Relaxed structures from a DFT study of gaseous CF3CF2CH3; name: 1,1,1,2,2-pentafluoropropane

They can include metastable forms and fragments. An ion may have rearranged or come apart. Learned potentials proposed many of the starting structures.

The neutral form of the molecule with SMILES CC(F)(F)C(F)(F)F (3 C, 5 F and 3 H atoms, singlet), relaxed in ωB97X-D3(BJ):
11
pbc="F F F"
C -1.27 -0.014 -0.389
C -0.029 -0.487 0.319
F -0.236 -0.551 1.662
F 0.316 -1.735 -0.097
C 1.207 0.417 0.098
F 0.952 1.66 0.528
F 2.27 -0.047 0.751
F 1.504 0.479 -1.207
H -1.547 0.977 -0.03
H -2.073 -0.719 -0.172
H -1.095 0.02 -1.464

The cation of the molecule with SMILES CC(F)(F)C(F)(F)F (3 C, 5 F and 3 H atoms, charge +1, doublet), relaxed in ωB97X-D3(BJ):
11
pbc="F F F"
C -1.188 -0.152 -0.673
C -0.162 -0.786 0.186
F -0.424 -1.018 1.425
F 0.646 -1.651 -0.319
C 1.235 0.778 0.474
F 0.543 1.675 1.082
F 2.128 0.192 1.185
F 1.589 1.074 -0.726
H -1.661 0.685 -0.16
H -1.942 -0.935 -0.841
H -0.763 0.139 -1.633

The anion of the molecule with SMILES CC(F)(F)C(F)(F)F (3 C, 5 F and 3 H atoms, charge -1, doublet), relaxed in ωB97X-D3(BJ):
11
pbc="F F F"
C -1.289 0.051 -0.354
C -0.067 -0.167 0.45
F -0.247 -0.061 1.801
F 0.065 -2.309 0.023
C 1.236 0.38 0.05
F 1.339 1.77 0.221
F 2.271 -0.105 0.759
F 1.49 0.185 -1.257
H -1.716 1.059 -0.219
H -2.026 -0.7 -0.066
H -1.055 -0.103 -1.407

The neutral form of the molecule with SMILES C[C](F)C(F)(F)F (3 C, 4 F and 3 H atoms, doublet), relaxed in ωB97X-D3(BJ):
10
pbc="F F F"
C -1.334 -0.182 -0.1
C 0.073 -0.543 0.184
F 0.288 -1.284 1.279
C 1.234 0.346 -0.135
F 1.073 0.904 -1.346
F 1.363 1.358 0.755
F 2.392 -0.327 -0.129
H -1.407 0.313 -1.068
H -1.728 0.495 0.67
H -1.953 -1.081 -0.109

The cation of the molecule with SMILES C[C](F)C(F)(F)F (3 C, 4 F and 3 H atoms, charge +1, singlet), relaxed in ωB97X-D3(BJ):
10
pbc="F F F"
C -1.199 -0.389 0.459
C -0.075 -0.35 -0.428
F -0.039 -1.063 -1.458
C 1.174 0.565 -0.231
F 1.319 0.814 1.056
F 2.241 -0.013 -0.728
F 0.874 1.674 -0.895
H -1.404 0.612 0.858
H -0.827 -0.96 1.338
H -2.065 -0.891 0.029

The anion of the molecule with SMILES C[C](F)C(F)(F)F (3 C, 4 F and 3 H atoms, charge -1, singlet), relaxed in ωB97X-D3(BJ):
10
pbc="F F F"
C -1.26 0.227 0.106
C -0.145 -0.714 -0.296
F -0.037 -1.685 0.79
C 1.152 -0.023 -0.296
F 1.548 0.658 0.878
F 2.22 -0.84 -0.526
F 1.202 0.958 -1.246
H -1.304 1.064 -0.598
H -1.149 0.642 1.127
H -2.227 -0.286 0.061

The neutral form of the molecule with SMILES CC(F)(F)[C](F)F (3 C, 4 F and 3 H atoms, doublet), relaxed in ωB97X-D3(BJ):
10
pbc="F F F"
C -1.151 -0.307 -0.257
C 0.059 0.265 0.435
F 0.026 -0.008 1.769
F 0.058 1.633 0.321
C 1.379 -0.263 -0.098
F 1.503 -0.202 -1.419
F 2.458 0.204 0.504
H -1.164 -1.391 -0.141
H -2.041 0.123 0.202
H -1.127 -0.054 -1.317

The cation of the molecule with SMILES CC(F)(F)[C](F)F (3 C, 4 F and 3 H atoms, charge +1, singlet), relaxed in ωB97X-D3(BJ):
10
pbc="F F F"
C 1.151 0.066 -0.256
C -0.109 -0.46 0.391
F -0.101 -0.347 1.722
F -0.397 -1.714 0.034
C -1.322 0.397 -0.089
F -1.959 0.114 -1.116
F -1.66 1.437 0.497
H 1.961 -0.567 0.117
H 1.098 -0.024 -1.342
H 1.339 1.099 0.043

The anion of the molecule with SMILES CC(F)(F)[C](F)F (3 C, 4 F and 3 H atoms, charge -1, singlet), relaxed in ωB97X-D3(BJ):
10
pbc="F F F"
C -0.798 0.523 -0.143
C 0.186 -0.371 0.499
F 0.505 -0.078 1.786
F 0.086 3.093 -0.557
C 0.814 -1.414 -0.017
F 0.622 -1.877 -1.256
F 1.737 -2.151 0.61
H -1.705 0.554 0.472
H -0.392 1.586 -0.264
H -1.055 0.134 -1.131
